Relaxed structures from a DFT study of Cl on O's site in amorphous In-Zn oxide (In:Zn = 1:2)

They can include metastable forms and reference structures, such as a clean host or a free molecule. Learned potentials proposed many of the starting structures, and made any amorphous part.

A periodic cell (In24O84Zn48), relaxed in r2SCAN:
156
Lattice="12.4378 0 0 0 12.4378 0 0 0 12.4378" pbc="T T T"
Zn 4.327 7.79 0.142
In 12.38 12.175 0.228
O 12.366 1.962 0.273
In 11.328 8.308 0.251
O 2.013 0.112 0.385
In 2.148 2.289 0.363
O 10.278 12.077 0.445
O 4.571 10.845 0.678
O 6.498 0.999 0.817
O 6.982 7.732 0.81
Zn 10.772 5.523 0.933
Zn 8.461 1.404 1.061
O 7.852 10.526 1.154
Zn 6.229 11.544 1.293
Zn 5.907 3.121 1.512
O 3.719 3.056 1.565
O 1.598 5.816 1.588
Zn 3.026 11.433 1.625
O 9.966 7.242 1.72
Zn 1.631 7.878 1.679
In 3.675 5.265 1.909
Zn 11.691 2.226 2.085
O 4.287 7.387 2.059
O 12.275 8.466 2.097
In 8.375 8.751 2.061
Zn 6.255 6.667 2.189
O 11.116 4.221 2.312
O 7.661 2.673 2.422
O 2.227 9.813 2.418
Zn 10.245 11.739 2.383
O 12.287 11.887 2.402
O 5.695 4.882 2.481
O 10.032 1.313 2.649
O 1.144 2.549 2.704
Zn 0.394 10.116 3
O 3.077 0.337 3.25
In 9.321 3.549 3.22
Zn 3.569 8.698 3.244
O 6.172 11.992 3.204
In 0.803 4.736 3.304
Zn 11.106 7.394 3.32
Zn 1.122 0.545 3.371
O 9.327 10.332 3.366
O 7.458 7.543 3.503
Zn 6.678 1.416 3.628
In 3.271 2.53 3.621
O 2.918 4.717 3.875
Zn 4.539 11.733 4.12
Zn 7.578 11.15 4.227
O 5.317 2.662 4.271
O 0.1 6.476 4.258
Zn 6.065 4.623 4.418
O 4.801 9.704 4.358
O 8.101 4.786 4.492
Zn 6.135 8.344 4.63
Zn 9.696 0.81 4.735
O 12.01 9.695 4.723
O 2.685 7.983 4.892
O 7.801 0.544 4.983
O 10.099 2.693 4.97
Zn 8.378 6.675 5.04
O 10.123 7.437 5.009
O 5.364 6.533 5.093
O 0.566 0.696 5.218
Zn 3.417 6.173 5.184
Zn 0.801 8.236 5.196
O 0.313 4.031 5.275
In 9.926 9.55 5.293
O 7.6 9.6 5.386
Zn 11.917 2.276 5.516
O 2.914 2.309 5.808
Zn 12.274 11.383 5.803
O 10.269 11.751 5.816
Zn 8.649 3.723 5.988
O 4.144 11.9 5.99
Zn 2.363 0.323 6.111
In 11.664 5.755 6.136
In 3.584 9.644 6.085
O 1.732 10.715 6.125
Zn 4.826 2.578 6.186
O 5.987 4.218 6.635
Zn 7.376 0.709 6.854
In 1.71 3.75 6.856
Zn 5.96 6.187 6.921
O 7.721 7.11 6.945
O 0.057 7.559 6.878
O 9.987 4.861 6.962
O 2.964 5.461 6.952
O 8.328 2.378 7.279
In 7.359 9.307 7.397
O 9.796 9.445 7.44
O 5.623 1.426 7.536
O 11.92 2.388 7.451
O 2.565 8.624 7.692
O 5.101 9.869 7.755
O 7.739 11.511 7.876
O 12.111 11.574 7.918
O 0.432 5.127 7.986
Zn 1.543 6.804 7.979
In 9.919 11.62 7.972
In 4.599 12.066 8.033
Zn 8.874 6.048 8.123
Zn 11.335 8.372 8.146
In 1.5 10.417 8.222
In 10.117 3.067 8.338
O 2.45 12.393 8.286
In 6.629 3.25 8.395
In 0.435 1.002 8.639
O 5.264 6.943 8.567
O 1.824 2.697 8.732
Zn 3.887 5.518 8.677
O 10.2 1.037 9.136
O 8.434 4.38 9.121
O 10.165 7.084 9.211
In 3.919 8.474 9.195
O 0.231 9.177 9.409
O 4.795 4.024 9.487
O 7.45 9.101 9.485
Zn 0.631 4.057 9.598
O 2.543 6.622 9.71
Zn 6.994 11.08 9.66
Zn 9.36 8.753 9.804
O 7.159 2.12 10.033
Zn 3.251 2.977 9.989
O 9.929 10.653 9.956
O 5.222 11.906 10.043
O 11.2 3.854 10.101
Zn 6.458 7.529 10.085
O 2.761 10.352 10.218
Zn 11.811 10.813 10.165
Zn 8.781 1.048 10.382
O 0.481 0.015 10.503
Zn 10.757 5.77 10.502
Zn 2.499 12.32 10.776
O 6.93 5.933 10.957
O 4.991 8.613 10.972
Zn 1.406 9.222 11.096
O 7.688 12.094 11.109
O 3.604 1.515 11.185
In 7.991 3.969 11.174
Zn 5.236 4.933 11.246
In 5.768 1.26 11.335
O 1.796 3.895 11.268
Zn 4.53 10.509 11.287
Zn 11.051 2.66 11.578
In 1.841 5.991 11.712
O 9.442 8.611 11.813
O 9.211 2.339 11.943
O 12.03 6.417 11.928
In 9.024 10.754 11.923
O 9.434 5.333 11.981
O 12.299 10.081 12.029
O 6.146 3.443 12.081
Zn 8.248 6.873 12.169
O 3.931 5.797 12.281
O 2.238 8.016 12.284

A periodic cell (ClIn24O83Zn48, charge +1), relaxed in r2SCAN:
156
Lattice="12.4378 0 0 0 12.4378 0 0 0 12.4378" pbc="T T T"
Zn 4.138 7.748 0.048
In 11.367 8.292 0.19
In 12.426 12.167 0.229
O 12.398 1.962 0.262
In 2.17 2.264 0.347
O 2.053 0.098 0.375
O 10.327 12.103 0.415
Cl 6.673 8.099 0.622
O 4.674 10.911 0.658
O 6.577 0.966 0.857
Zn 10.899 5.455 0.868
Zn 8.48 1.475 1.097
O 8.054 10.442 1.309
Zn 6.385 11.479 1.314
Zn 5.915 3.197 1.533
O 3.724 3.046 1.558
O 1.514 5.779 1.591
O 9.895 7.237 1.574
Zn 3.099 11.44 1.606
Zn 1.623 7.838 1.677
In 3.588 5.22 1.879
O 4.075 7.38 2.033
Zn 11.724 2.247 2.063
O 12.257 8.442 2.081
O 11.156 4.248 2.327
O 2.191 9.84 2.338
O 7.66 2.767 2.432
Zn 5.97 6.791 2.397
Zn 10.262 11.873 2.357
O 12.299 11.909 2.406
O 5.633 4.94 2.48
In 8.678 8.844 2.518
O 10.033 1.42 2.629
O 1.158 2.544 2.715
Zn 0.378 10.119 2.99
O 3.093 0.34 3.24
In 9.355 3.584 3.233
Zn 11.131 7.282 3.194
Zn 3.469 8.736 3.246
O 6.185 12.003 3.206
In 0.779 4.704 3.335
Zn 1.14 0.545 3.381
O 7.303 7.612 3.445
O 9.367 10.653 3.536
Zn 6.688 1.435 3.561
In 3.281 2.525 3.615
O 2.895 4.721 3.876
Zn 4.545 11.751 4.113
O 5.34 2.689 4.226
O 12.349 6.383 4.335
O 4.726 9.721 4.322
Zn 7.554 11.254 4.32
Zn 6.105 4.616 4.395
O 9.759 7.914 4.373
O 8.143 4.856 4.492
Zn 6.095 8.431 4.705
Zn 9.688 0.875 4.79
O 12.06 9.74 4.759
O 2.603 7.97 4.873
O 7.79 0.65 5.005
O 10.14 2.751 4.994
Zn 8.346 6.755 4.982
O 5.363 6.575 5.075
O 0.619 0.718 5.239
Zn 3.424 6.192 5.152
Zn 0.716 8.173 5.196
O 0.432 3.959 5.325
O 7.543 9.659 5.394
In 9.992 9.742 5.356
Zn 11.937 2.254 5.578
O 3.009 2.287 5.796
Zn 12.325 11.43 5.848
O 10.316 11.874 5.921
Zn 8.626 3.752 6.001
O 4.199 11.907 5.995
Zn 2.422 0.335 6.122
Zn 4.932 2.542 6.141
In 3.552 9.655 6.065
O 1.766 10.769 6.162
In 11.779 5.545 6.279
O 6.082 4.207 6.606
Zn 7.398 0.712 6.892
In 1.881 3.733 6.856
O 3.042 5.486 6.941
Zn 5.995 6.169 6.889
O 7.769 7.121 6.881
O 12.429 7.476 6.867
O 9.988 4.853 6.991
O 8.344 2.385 7.292
In 7.358 9.313 7.398
O 9.815 9.455 7.446
O 11.9 2.372 7.509
O 5.646 1.435 7.556
O 2.541 8.611 7.663
O 5.094 9.843 7.716
O 7.749 11.507 7.901
O 0.548 5.084 8.008
Zn 1.57 6.813 7.97
O 12.136 11.576 7.959
In 9.932 11.664 8.04
In 4.635 12.061 8.04
Zn 8.859 6.043 8.118
Zn 11.352 8.357 8.161
In 1.529 10.429 8.249
O 2.494 12.397 8.315
In 10.087 3.024 8.381
In 6.637 3.234 8.428
In 0.495 1 8.643
O 5.33 6.921 8.551
O 1.902 2.675 8.71
Zn 3.923 5.525 8.693
O 8.411 4.389 9.143
In 3.958 8.47 9.107
O 10.173 1.033 9.225
O 10.165 7.065 9.187
O 0.237 9.169 9.397
O 4.843 4.046 9.507
O 7.441 9.071 9.474
Zn 0.647 3.965 9.584
O 2.57 6.616 9.692
Zn 9.363 8.762 9.744
Zn 7.023 11.055 9.695
Zn 3.311 2.973 9.997
O 9.939 10.65 9.973
O 5.249 11.882 10.043
O 7.163 2.079 10.068
O 11.219 3.829 10.088
Zn 6.465 7.488 10.107
O 2.768 10.353 10.214
Zn 11.827 10.827 10.158
O 0.51 0.021 10.508
Zn 8.759 0.989 10.481
Zn 10.752 5.733 10.455
Zn 2.536 12.318 10.761
O 4.922 8.583 10.91
O 7.007 5.967 11.091
Zn 1.412 9.228 11.066
O 3.641 1.508 11.19
O 1.814 3.855 11.245
In 8.003 3.959 11.201
O 7.692 11.995 11.2
Zn 5.283 4.949 11.283
Zn 4.545 10.483 11.286
In 5.784 1.222 11.395
Zn 11.064 2.601 11.549
In 1.805 5.947 11.649
O 9.492 8.571 11.72
O 12.042 6.39 11.876
O 9.226 2.34 11.955
O 9.503 5.265 11.985
O 12.308 10.078 12.018
In 9.091 10.698 11.982
O 6.152 3.429 12.099
Zn 8.47 6.898 12.224
O 3.888 5.759 12.259
O 2.143 7.968 12.255

A periodic cell (ClIn24O83Zn48, charge +1), relaxed in HSE06:
156
Lattice="12.4378 0 0 0 12.4378 0 0 0 12.4378" pbc="T T T"
Zn 4.124 7.73 0.035
In 11.371 8.294 0.192
In 12.434 12.162 0.231
O 12.404 1.961 0.257
In 2.167 2.268 0.328
O 2.045 0.116 0.371
O 10.351 12.07 0.401
Cl 6.654 8.095 0.611
O 4.67 10.933 0.643
O 6.576 0.965 0.836
Zn 10.882 5.472 0.879
Zn 8.461 1.509 1.088
O 8.054 10.417 1.3
Zn 6.385 11.481 1.312
Zn 5.921 3.229 1.533
O 3.686 3.054 1.557
O 1.506 5.765 1.602
O 9.896 7.253 1.576
Zn 3.094 11.448 1.597
Zn 1.627 7.829 1.666
In 3.57 5.22 1.883
Zn 11.718 2.272 2.046
O 4.047 7.38 2.035
O 12.262 8.437 2.072
O 11.131 4.254 2.334
O 2.197 9.836 2.333
Zn 10.274 11.887 2.347
O 7.653 2.773 2.446
Zn 5.946 6.803 2.397
O 12.309 11.91 2.403
O 5.61 4.951 2.48
In 8.676 8.847 2.517
O 10.021 1.429 2.599
O 1.133 2.557 2.752
Zn 0.384 10.115 2.979
O 3.09 0.354 3.244
In 9.356 3.562 3.241
Zn 11.139 7.301 3.207
O 6.182 12.003 3.207
In 0.777 4.702 3.349
Zn 3.469 8.747 3.261
Zn 1.134 0.565 3.387
O 7.291 7.627 3.431
O 9.368 10.661 3.527
Zn 6.683 1.432 3.571
In 3.275 2.533 3.612
O 2.888 4.723 3.875
Zn 4.543 11.758 4.12
O 5.33 2.693 4.217
O 12.333 6.365 4.346
O 4.718 9.723 4.346
Zn 7.557 11.255 4.316
Zn 6.114 4.612 4.386
O 9.745 7.939 4.354
O 8.157 4.845 4.49
Zn 6.097 8.44 4.711
Zn 9.674 0.867 4.819
O 12.066 9.736 4.756
O 2.606 7.977 4.888
O 7.782 0.645 5.014
O 10.151 2.73 4.986
Zn 8.342 6.759 4.96
O 5.375 6.571 5.072
Zn 3.433 6.198 5.153
Zn 0.72 8.169 5.216
O 0.621 0.713 5.251
O 0.447 3.963 5.345
In 10.004 9.754 5.336
O 7.54 9.66 5.399
Zn 11.954 2.263 5.606
O 3.011 2.3 5.789
Zn 12.332 11.426 5.858
O 10.321 11.862 5.931
Zn 8.66 3.753 6.005
O 4.189 11.911 6.003
Zn 2.422 0.339 6.118
Zn 4.934 2.545 6.138
In 3.549 9.666 6.077
O 1.767 10.757 6.182
In 11.799 5.535 6.295
O 6.079 4.2 6.625
Zn 7.4 0.712 6.905
In 1.907 3.744 6.854
O 3.056 5.486 6.942
Zn 6.01 6.166 6.884
O 7.785 7.113 6.874
O 12.433 7.459 6.878
O 10.015 4.842 7
O 8.344 2.391 7.296
In 7.422 9.311 7.391
O 9.82 9.452 7.419
O 11.884 2.351 7.537
O 5.643 1.427 7.553
O 2.551 8.622 7.678
O 5.088 9.861 7.715
O 7.774 11.498 7.895
O 0.571 5.075 8.001
Zn 1.582 6.814 7.982
O 12.142 11.576 7.967
In 9.944 11.653 8.048
In 4.626 12.063 8.04
Zn 8.883 6.033 8.115
Zn 11.353 8.356 8.16
In 1.535 10.432 8.259
O 2.493 12.394 8.315
In 10.078 3.005 8.393
In 6.635 3.226 8.427
O 5.331 6.926 8.541
In 0.509 0.989 8.635
O 1.903 2.668 8.692
Zn 3.929 5.536 8.7
O 8.407 4.376 9.144
In 3.987 8.485 9.084
O 10.139 1.021 9.221
O 10.168 7.067 9.196
O 0.243 9.179 9.387
O 4.839 4.046 9.509
O 7.445 9.06 9.453
Zn 0.638 3.947 9.565
O 2.571 6.61 9.701
Zn 7.022 11.053 9.675
Zn 9.358 8.753 9.769
Zn 3.304 2.972 9.988
O 9.946 10.635 9.968
O 5.253 11.889 10.032
O 7.133 2.078 10.068
O 11.215 3.822 10.084
Zn 6.456 7.489 10.103
O 2.764 10.367 10.218
Zn 11.83 10.824 10.165
O 0.5 0.034 10.505
Zn 8.728 0.986 10.481
Zn 10.752 5.728 10.47
Zn 2.523 12.324 10.762
O 4.908 8.582 10.898
O 7.011 5.971 11.087
Zn 1.421 9.223 11.057
O 3.642 1.514 11.188
O 1.805 3.855 11.238
In 8.004 3.967 11.193
O 7.697 11.965 11.191
Zn 5.288 4.945 11.287
Zn 4.549 10.484 11.276
In 5.772 1.225 11.395
Zn 11.061 2.574 11.532
In 1.807 5.937 11.645
O 9.499 8.578 11.737
O 9.218 2.345 11.937
O 12.04 6.398 11.884
O 9.494 5.265 11.989
O 12.32 10.069 12.017
In 9.093 10.695 11.983
O 6.173 3.437 12.104
Zn 8.468 6.901 12.237
O 2.134 7.948 12.243
O 3.881 5.742 12.266

A periodic cell (In24O84Zn48), relaxed in HSE06:
156
Lattice="12.4378 0 0 0 12.4378 0 0 0 12.4378" pbc="T T T"
Zn 4.277 7.765 0.115
In 12.395 12.166 0.228
O 12.371 1.959 0.268
In 2.144 2.289 0.346
In 11.332 8.311 0.257
O 2.009 0.127 0.378
O 10.312 12.047 0.423
O 4.58 10.904 0.654
O 6.503 1.012 0.808
O 6.992 7.732 0.818
Zn 10.757 5.537 0.942
Zn 8.447 1.447 1.063
O 7.872 10.519 1.156
Zn 6.251 11.55 1.292
Zn 5.917 3.158 1.513
O 3.683 3.061 1.562
O 1.587 5.796 1.595
Zn 3.03 11.443 1.615
O 9.965 7.261 1.718
Zn 1.629 7.864 1.667
In 3.656 5.261 1.906
O 4.244 7.389 2.047
Zn 11.679 2.242 2.067
O 12.279 8.457 2.095
In 8.372 8.75 2.063
Zn 6.213 6.708 2.199
O 11.086 4.22 2.313
O 7.66 2.693 2.437
O 2.235 9.809 2.396
Zn 10.253 11.746 2.361
O 12.3 11.888 2.397
O 5.673 4.904 2.472
O 10.018 1.313 2.632
O 1.121 2.561 2.731
Zn 0.405 10.112 2.989
In 9.323 3.542 3.236
O 6.169 11.991 3.207
O 3.074 0.349 3.253
In 0.808 4.724 3.318
Zn 11.107 7.401 3.326
Zn 3.563 8.71 3.256
Zn 1.115 0.566 3.377
O 9.325 10.35 3.366
O 7.438 7.567 3.501
Zn 6.678 1.414 3.625
In 3.271 2.534 3.614
O 2.915 4.718 3.871
Zn 4.537 11.737 4.127
Zn 7.584 11.158 4.228
O 5.315 2.671 4.251
O 0.064 6.433 4.276
Zn 6.08 4.631 4.401
O 4.784 9.703 4.381
O 8.117 4.786 4.495
Zn 9.688 0.811 4.742
Zn 6.138 8.361 4.659
O 12.027 9.703 4.721
O 2.67 7.988 4.897
O 7.799 0.549 4.985
O 10.117 2.687 4.965
Zn 8.386 6.691 5.022
O 10.101 7.499 4.979
O 5.373 6.533 5.095
O 0.573 0.696 5.231
Zn 3.427 6.185 5.179
Zn 0.78 8.215 5.208
O 0.355 4.014 5.3
In 9.94 9.58 5.276
O 7.591 9.611 5.398
Zn 11.931 2.281 5.561
O 2.935 2.316 5.795
Zn 12.281 11.385 5.814
O 10.274 11.755 5.828
Zn 8.676 3.728 5.996
O 4.141 11.903 5.995
Zn 2.37 0.325 6.104
In 3.57 9.653 6.093
O 1.737 10.716 6.149
Zn 4.852 2.572 6.169
In 11.708 5.702 6.17
O 6 4.208 6.651
In 1.774 3.76 6.848
Zn 7.383 0.703 6.862
Zn 5.977 6.179 6.919
O 7.737 7.102 6.946
O 0.045 7.526 6.885
O 10.013 4.85 6.974
O 2.991 5.468 6.951
O 8.325 2.381 7.282
In 7.448 9.299 7.398
O 9.799 9.453 7.422
O 5.625 1.413 7.531
O 11.891 2.362 7.493
O 2.56 8.631 7.7
O 5.072 9.89 7.761
O 7.761 11.502 7.874
O 12.114 11.577 7.928
O 0.472 5.108 7.967
Zn 1.553 6.807 7.988
In 9.93 11.619 7.983
In 4.591 12.065 8.032
Zn 8.895 6.034 8.123
Zn 11.327 8.368 8.14
In 1.502 10.421 8.231
O 2.451 12.389 8.293
In 10.097 3.038 8.358
In 6.625 3.234 8.398
In 0.459 0.99 8.63
O 5.259 6.954 8.554
O 1.836 2.688 8.706
Zn 3.889 5.536 8.693
O 10.155 1.022 9.145
O 8.43 4.36 9.124
O 10.163 7.085 9.221
In 3.944 8.502 9.161
O 0.229 9.187 9.394
O 4.79 4.029 9.488
O 7.451 9.091 9.47
Zn 0.618 4.022 9.568
Zn 6.989 11.079 9.642
O 2.536 6.618 9.718
Zn 9.355 8.746 9.834
O 7.124 2.116 10.04
Zn 3.249 2.977 9.984
O 9.931 10.641 9.954
O 5.22 11.913 10.034
O 11.197 3.848 10.096
Zn 6.441 7.528 10.076
O 2.757 10.357 10.219
Zn 11.811 10.812 10.172
Zn 8.741 1.037 10.393
O 0.475 0.026 10.498
Zn 10.749 5.764 10.519
Zn 2.492 12.322 10.772
O 6.937 5.938 10.949
O 4.969 8.606 10.958
Zn 1.408 9.21 11.077
O 7.68 12.06 11.113
O 3.605 1.52 11.184
In 7.989 3.97 11.168
Zn 5.247 4.933 11.249
In 5.753 1.255 11.344
O 1.783 3.886 11.257
Zn 4.536 10.504 11.279
Zn 11.048 2.631 11.559
In 1.833 5.971 11.705
O 9.454 8.62 11.829
O 9.203 2.341 11.929
O 12.022 6.424 11.936
In 9.031 10.753 11.924
O 9.424 5.322 11.987
O 12.313 10.069 12.027
O 6.164 3.454 12.086
Zn 8.244 6.864 12.182
O 3.914 5.774 12.28
O 2.213 7.986 12.268

A periodic cell (ClIn24O83Zn48, charge -1), relaxed in r2SCAN:
156
Lattice="12.4378 0 0 0 12.4378 0 0 0 12.4378" pbc="T T T"
O 0.108 1.968 0.009
Zn 8.56 7.074 0.095
In 0.191 12.09 0.127
O 2.175 0.127 0.294
In 2.225 2.273 0.253
O 6.524 4.218 0.3
Zn 4.274 7.73 0.266
In 11.347 8.298 0.265
O 4.746 11.46 0.38
O 6.373 1.201 0.658
Zn 10.95 5.394 0.761
Zn 8.368 1.458 1.019
O 8.424 11.839 1.244
Cl 6.711 9.159 1.323
Zn 6.461 11.689 1.282
Zn 5.739 2.841 1.375
O 10.083 7.061 1.473
O 3.763 3.033 1.578
O 1.567 5.672 1.575
Zn 3.233 11.602 1.585
Zn 11.79 2.394 1.697
Zn 1.529 7.65 1.721
In 3.653 5.189 1.95
In 7.441 5.404 2.106
Zn 10.222 12.116 2.092
O 4.061 7.36 2.215
O 12.291 8.434 2.179
O 12.224 11.89 2.228
O 10.117 1.653 2.265
O 11.273 4.257 2.261
O 2.219 10.114 2.295
O 7.524 2.705 2.514
O 1.185 2.518 2.628
Zn 0.38 10.17 2.942
O 5.533 5.004 3.02
In 9.416 3.479 3.136
Zn 1.034 0.562 3.196
Zn 10.89 7.324 3.203
Zn 3.291 8.873 3.178
O 6.133 12.061 3.168
O 3.039 0.355 3.314
In 0.699 4.683 3.321
O 7.148 7.206 3.562
Zn 6.627 1.464 3.679
In 3.179 2.528 3.67
Zn 5.271 6.849 3.73
Zn 6.605 9.055 3.695
O 9.538 11.31 3.721
O 2.802 4.693 3.911
Zn 4.511 11.643 4.1
O 4.766 9.693 4.193
Zn 7.644 11.45 4.178
O 12.252 6.356 4.282
O 5.184 2.534 4.415
O 8.137 4.715 4.569
O 2.401 7.883 4.678
O 12.073 9.816 4.74
Zn 9.659 0.652 4.78
Zn 6.151 4.205 4.757
O 9.927 7.742 4.778
O 10.108 2.546 4.918
Zn 8.337 6.726 5.03
O 0.571 0.575 5.088
O 7.714 0.758 5.128
Zn 0.544 8.126 5.1
O 7.672 9.774 5.182
In 9.941 9.796 5.185
O 0.301 3.927 5.323
Zn 3.098 6.105 5.279
Zn 11.918 2.133 5.503
O 4.811 7.106 5.584
Zn 2.436 0.137 5.748
O 2.772 2.208 5.819
Zn 12.301 11.388 5.881
O 4.425 12.363 5.886
Zn 8.739 3.59 6.002
In 3.779 9.062 6.002
O 2.173 10.633 6.092
O 10.362 11.917 6.117
Zn 4.694 1.932 6.196
In 11.689 5.583 6.243
O 6.034 4.384 6.707
In 1.666 3.631 6.933
Zn 5.959 6.32 6.942
O 7.749 7.138 6.91
O 0.003 7.452 6.866
Zn 7.387 0.758 7.006
O 2.87 5.36 7.045
O 9.976 4.776 7.061
In 7.446 9.297 7.219
O 9.781 9.47 7.329
O 11.992 2.228 7.459
O 8.35 2.419 7.465
O 5.171 9.771 7.556
O 2.625 8.406 7.668
O 5.641 1.443 7.777
O 7.737 11.481 7.856
O 12.287 11.462 7.894
In 4.661 11.875 7.891
O 0.384 5.028 8.11
Zn 1.456 6.737 8.077
Zn 11.265 8.383 8.066
In 1.643 10.265 8.121
In 9.93 11.614 8.099
Zn 8.825 6.045 8.158
In 10.209 2.994 8.39
O 2.608 12.231 8.419
In 0.69 0.875 8.546
In 6.569 3.334 8.481
Zn 3.908 5.519 8.673
O 5.325 6.917 8.707
O 1.913 2.635 8.789
O 8.204 4.541 9.24
O 10.176 7.085 9.182
O 10.117 1.04 9.34
In 3.906 8.372 9.282
O 7.51 9.042 9.346
O 0.287 9.073 9.315
Zn 7.004 10.902 9.604
Zn 0.619 3.873 9.729
O 4.888 4.21 9.691
O 2.558 6.621 9.758
Zn 9.365 8.697 9.901
O 10.007 10.575 9.936
O 5.185 11.64 9.909
Zn 3.386 3.058 9.984
O 11.189 3.682 10.133
Zn 6.546 7.587 10.135
Zn 11.912 10.725 10.107
O 2.808 10.12 10.19
O 6.881 2.292 10.294
Zn 8.488 1.193 10.361
Zn 10.883 5.695 10.378
O 0.614 12.333 10.404
Zn 2.631 12.263 10.567
O 7.614 12.014 11.008
O 3.639 1.504 11.064
O 4.996 8.536 11.092
Zn 1.401 9.047 11.05
In 5.644 0.827 11.232
O 1.938 3.904 11.238
Zn 10.939 1.881 11.316
In 8.09 4.107 11.31
Zn 4.495 10.363 11.349
Zn 5.454 5.144 11.388
O 7.064 6.4 11.456
In 1.879 5.963 11.711
O 9.602 5.433 11.836
O 12.164 6.455 11.793
O 9.137 2.369 11.898
O 9.417 8.811 11.897
In 9.175 10.967 11.932
O 12.358 9.986 11.986
O 10.635 12.403 12.251
O 3.959 5.776 12.374
O 2.256 7.986 12.389

A periodic cell (ClIn24O83Zn48, charge -1), relaxed in HSE06:
156
Lattice="12.4378 0 0 0 12.4378 0 0 0 12.4378" pbc="T T T"
O 0.109 1.97 0.013
Zn 8.531 7.104 0.082
In 0.173 12.109 0.116
O 2.153 0.124 0.322
In 2.225 2.254 0.269
O 6.517 4.199 0.259
Zn 4.275 7.716 0.31
In 11.323 8.289 0.264
O 4.729 11.39 0.416
O 6.35 1.187 0.619
Zn 10.884 5.404 0.778
Zn 8.354 1.458 0.99
O 8.43 11.839 1.222
Zn 5.731 2.832 1.345
Cl 6.736 9.149 1.339
Zn 6.45 11.696 1.277
O 10.051 7.08 1.465
O 3.747 3.027 1.586
O 1.564 5.702 1.593
Zn 3.199 11.543 1.583
Zn 11.792 2.425 1.694
Zn 1.565 7.72 1.704
In 3.638 5.185 1.962
In 7.437 5.375 2.107
Zn 10.212 12.139 2.09
O 10.116 1.674 2.236
O 4.012 7.364 2.241
O 12.274 8.419 2.155
O 12.22 11.882 2.207
O 11.263 4.272 2.274
O 2.193 10.014 2.267
O 7.518 2.677 2.497
O 1.183 2.518 2.638
Zn 0.347 10.155 2.919
O 5.521 5.006 3.007
In 9.398 3.464 3.13
Zn 1.035 0.558 3.167
Zn 10.887 7.326 3.195
O 6.16 12.064 3.172
O 3.035 0.322 3.325
In 0.693 4.703 3.32
Zn 3.301 8.886 3.268
O 7.133 7.2 3.569
Zn 6.623 1.47 3.698
In 3.171 2.521 3.669
Zn 5.267 6.848 3.719
Zn 6.629 9.056 3.704
O 9.566 11.334 3.732
O 2.788 4.688 3.903
Zn 4.558 11.639 4.123
O 4.789 9.689 4.225
Zn 7.673 11.474 4.189
O 12.243 6.354 4.297
O 5.171 2.545 4.409
O 8.13 4.692 4.587
O 2.41 7.894 4.747
O 12.085 9.814 4.742
Zn 9.668 0.653 4.808
Zn 6.14 4.216 4.766
O 9.917 7.762 4.757
O 10.132 2.545 4.902
Zn 8.332 6.736 5.024
O 0.582 0.552 5.061
O 7.727 0.782 5.142
Zn 0.545 8.123 5.118
O 7.714 9.789 5.165
In 9.956 9.802 5.178
O 0.307 3.934 5.315
Zn 3.098 6.099 5.278
Zn 11.955 2.129 5.472
O 4.812 7.09 5.582
Zn 2.446 0.109 5.68
O 2.756 2.219 5.805
Zn 12.315 11.382 5.89
O 4.416 12.403 5.878
Zn 8.783 3.592 6.006
In 3.835 9.041 6.064
O 2.23 10.612 6.132
O 10.391 11.92 6.129
Zn 4.675 1.954 6.197
In 11.703 5.569 6.246
O 5.979 4.401 6.723
In 1.656 3.612 6.931
O 7.745 7.157 6.907
O 0.009 7.43 6.879
Zn 7.409 0.793 7.023
O 2.842 5.348 7.037
Zn 5.962 6.349 6.965
O 10.003 4.771 7.085
In 7.457 9.327 7.196
O 9.802 9.477 7.314
O 12.046 2.195 7.436
O 5.294 9.867 7.418
O 8.38 2.458 7.495
O 2.682 8.408 7.74
O 5.652 1.455 7.761
O 7.789 11.511 7.852
O 12.334 11.459 7.895
In 4.676 11.88 7.863
O 0.379 4.99 8.089
Zn 1.462 6.698 8.05
Zn 11.281 8.387 8.073
In 1.686 10.262 8.144
In 9.949 11.607 8.092
Zn 8.83 6.055 8.159
In 10.284 2.955 8.351
In 0.741 0.856 8.538
In 6.562 3.356 8.474
O 2.645 12.218 8.453
Zn 3.925 5.468 8.625
O 5.257 6.941 8.721
O 1.922 2.63 8.793
O 10.179 7.099 9.182
O 10.139 1.035 9.312
O 8.078 4.637 9.257
O 7.507 9.046 9.322
O 0.305 9.091 9.317
In 3.745 8.216 9.476
Zn 7.018 10.914 9.569
Zn 0.628 3.867 9.73
O 4.869 4.195 9.699
O 2.496 6.5 9.771
Zn 9.351 8.711 9.893
O 10.019 10.58 9.92
O 5.198 11.65 9.89
Zn 3.373 3.046 10.021
O 11.183 3.684 10.105
Zn 6.513 7.61 10.115
Zn 11.919 10.74 10.095
O 2.803 10.109 10.225
Zn 8.505 1.195 10.331
O 6.891 2.284 10.253
Zn 10.867 5.703 10.386
O 0.628 12.342 10.403
Zn 2.64 12.262 10.58
O 7.63 12.015 10.982
O 3.651 1.49 11.092
O 4.973 8.524 11.127
Zn 1.361 9.094 11.094
In 5.668 0.843 11.183
Zn 10.935 1.896 11.314
O 1.919 3.883 11.27
In 8.078 4.112 11.29
Zn 4.525 10.373 11.321
Zn 5.441 5.163 11.39
O 7.016 6.452 11.48
O 9.569 5.441 11.822
In 1.844 5.931 11.765
O 12.142 6.452 11.806
O 9.124 2.38 11.867
O 9.418 8.839 11.889
In 9.183 10.982 11.913
O 12.316 9.997 12.001
O 10.633 12.417 12.217
O 2.251 7.961 12.341
O 3.939 5.768 12.395
